Relaxed surfaces of Zr2Te3 (C2/m)

Miller indices refer to the conventional cell with roughly a = 7.0 Å, b = 12.2 Å, c = 7.2 Å, beta = 109.1°. A slab's termination, or an adsorbate's site, needn't be the most stable one. Unless it was free, the lattice is the bulk crystal's, which may come from another functional.

A (010) slab (18 Te and 12 Zr atoms), relaxed in r2SCAN with the first 10 atoms held:
30
Lattice="6.9872 0 0 -2.3356 6.7976 0 0 0 31.229" pbc="T T F"
Te 1.131 1.793 13.547
Te 3.521 5.005 13.547
Zr 3.494 0 13.563
Zr 0 0 15.614
Te 4.71 1.746 15.614
Zr 2.326 3.399 15.614
Te -0.059 5.052 15.614
Zr 3.494 0 17.666
Te 1.131 1.793 17.682
Te 3.521 5.005 17.682
Te 4.787 1.586 7.434
Te -0.136 5.212 7.434
Zr 0 0 8.266
Zr -1.168 3.399 9.49
Zr 3.494 0 9.611
Te 1.364 1.971 9.685
Te 3.287 4.827 9.685
Zr 0 0 11.406
Te 4.657 1.788 11.643
Te -0.005 5.01 11.643
Te 4.657 1.788 19.586
Te -0.005 5.01 19.586
Zr 0 0 19.823
Te 1.364 1.971 21.544
Te 3.287 4.827 21.544
Zr 3.494 0 21.618
Zr -1.168 3.399 21.739
Zr 0 0 22.963
Te 4.787 1.586 23.795
Te -0.136 5.212 23.795

A (001) slab (24 Te and 16 Zr atoms), relaxed in r2SCAN with the first 14 atoms held:
40
Lattice="6.9836 0 0 -0.0072 12.1 0 0 0 28.5952" pbc="T T F"
Te 5.845 1.972 12.645
Te 2.349 8.022 12.645
Te 2.356 0.055 12.692
Te 2.264 4.037 12.692
Te 5.844 6.105 12.692
Te 5.752 10.087 12.692
Zr 4.652 4.036 14.298
Zr 1.156 10.086 14.298
Te 3.459 1.967 15.904
Te 0.056 4.036 15.904
Te 6.948 8.017 15.904
Te 3.544 10.086 15.904
Te 6.954 0.051 15.951
Te 3.459 6.101 15.951
Zr 5.804 2.13 8.338
Te 4.465 4.43 8.761
Te 4.53 11.96 9.093
Te 1.371 2.013 9.215
Te 1.112 6.071 9.171
Te 4.607 8.12 9.202
Te 1.12 10.088 9.16
Zr 3.807 2.326 10.742
Zr 6.65 4.004 10.712
Zr 6.97 8.054 10.85
Zr 6.897 0.001 10.852
Zr 3.541 5.911 10.923
Zr 3.449 10.076 10.948
Zr 2.359 4.046 17.648
Zr 5.902 2.022 17.743
Zr 5.822 6.069 17.746
Zr 2.267 8.211 17.672
Zr 6.141 10.118 17.883
Zr 2.001 11.797 17.853
Te 4.444 0.009 19.381
Te 4.688 4.035 19.435
Te 1.201 6.002 19.393
Te 4.696 8.052 19.424
Te 1.278 2.162 19.502
Te 1.343 9.693 19.834
Zr 0.004 11.992 20.257

A (10-1) slab (24 Te and 16 Zr atoms), relaxed in r2SCAN with the first 20 atoms held:
40
Lattice="8.2367 0 0 0 12.0938 0 0 0 23.8083" pbc="T T F"
Te 6.064 2.068 10.383
Te 1.818 6.047 10.444
Te 6.064 10.026 10.383
Zr 3.946 0 10.463
Zr 8.064 0 10.463
Te 1.828 2.068 10.542
Zr 3.946 3.996 10.463
Te 6.074 6.047 10.481
Zr 3.946 8.098 10.463
Te 1.828 10.026 10.542
Te 3.791 0 13.328
Zr 5.919 2.051 13.346
Te 8.037 3.979 13.266
Zr 1.8 6.047 13.346
Zr 5.919 6.047 13.346
Te 8.037 8.114 13.266
Zr 5.919 10.043 13.346
Te 8.047 0 13.364
Te 3.801 3.979 13.425
Te 3.801 8.114 13.425
Te 8.234 4.152 7.015
Te 8.234 7.942 7.015
Te 4.131 3.962 7.372
Te 4.131 8.132 7.372
Te 3.883 0 7.496
Te 8.208 0 7.526
Zr 6.023 6.047 7.749
Zr 1.944 2.161 7.801
Zr 2.112 6.047 7.756
Zr 1.944 9.933 7.801
Zr 7.921 3.886 16.007
Zr 7.921 8.208 16.007
Zr 3.841 0 16.06
Zr 7.752 0 16.053
Te 1.656 6.047 16.283
Te 5.982 6.047 16.313
Te 5.734 2.085 16.436
Te 5.734 10.009 16.436
Te 1.63 1.895 16.793
Te 1.63 10.199 16.793

A (131) slab (24 Te and 16 Zr atoms), relaxed in r2SCAN with the first 20 atoms held:
40
Lattice="9.1713 0 0 3.8612 10.8726 0 0 0 23.7938" pbc="T T F"
Te 4.635 4.455 10.38
Zr 5.655 7.24 10.431
Te 12.026 8.186 10.408
Zr 0 0 10.457
Te 6.337 0.855 10.454
Te 1.007 2.686 10.505
Zr 7.378 3.633 10.482
Zr 1.931 5.436 10.457
Te 8.398 6.417 10.533
Te 6.696 10.017 10.459
Zr 6.537 0.936 13.312
Te 3.737 1.882 13.289
Te 7.578 3.713 13.339
Zr 4.743 4.568 13.337
Te 11.08 5.423 13.335
Te 9.378 9.023 13.26
Zr 6.674 10.004 13.337
Te 0.108 0.113 13.414
Te 5.75 7.255 13.386
Zr 2.95 8.201 13.362
Te 3.648 1.731 7.004
Te 9.185 9.133 7.092
Te 7.437 3.652 7.411
Te 12.877 10.701 7.383
Te 10.939 5.315 7.483
Te 5.567 7.211 7.451
Zr 6.431 0.953 7.755
Zr 0.949 2.484 7.768
Zr 8.31 6.513 7.787
Zr 6.457 9.992 7.762
Zr 3.794 2.084 16.026
Zr 7.483 3.615 16.039
Zr 2.148 5.448 16.032
Zr 9.465 8.928 16.006
Te 3.037 8.23 16.343
Te 6.837 10.126 16.311
Te 6.477 0.916 16.383
Te 4.899 4.739 16.41
Te 8.591 6.308 16.702
Te 1.095 2.838 16.789
